Relaxed crystal structures

K2BaF4 (I41/amd), relaxed in r2SCAN:
{"group": "I4_1/amd", "origin": 2, "cell": {"a": 8.201, "c": 8.014}, "sites": [["K", "8c", 0, 0, 0], ["Ba", "4b", 0, 0.25, 0.375], ["F", "16h", 0, 0.0663, 0.6761]]}

Na2MgBr4 (Cmmm), relaxed in r2SCAN:
{"group": "Cmmm", "cell": {"a": 8.507, "b": 11.745, "c": 4.005}, "sites": [["Na", "4e", 0.25, 0.25, 0], ["Mg", "2c", 0.5, 0, 0.5], ["Br", "4g", 0.2827, 0, 0], ["Br", "4j", 0, 0.2711, 0.5]]}

Rb2SrCl4 (Pbam), relaxed in r2SCAN:
{"group": "Pbam", "cell": {"a": 8.086, "b": 13.143, "c": 4.543}, "sites": [["Rb", "4g", 0.0749, 0.3187, 0], ["Sr", "2b", 0, 0, 0.5], ["Cl", "4g", 0.2194, 0.0491, 0], ["Cl", "4h", 0.1388, 0.8005, 0.5]]}

Li2SrCl4 (I-42d), relaxed in r2SCAN:
{"group": "I-42d", "cell": {"a": 9.153, "c": 7.781}, "sites": [["Li", "8d", 0.4399, 0.25, 0.125], ["Sr", "4a", 0, 0, 0], ["Cl", "16e", 0.03, 0.6941, 0.9122]]}

Li2SrCl4 (I-4), relaxed in r2SCAN:
{"group": "I-4", "cell": {"a": 6.622, "c": 7.406}, "sites": [["Sr", "2a", 0, 0, 0], ["Li", "2b", 0, 0, 0.5], ["Li", "2c", 0, 0.5, 0.25], ["Cl", "8g", 0.2018, 0.2167, 0.3286]]}
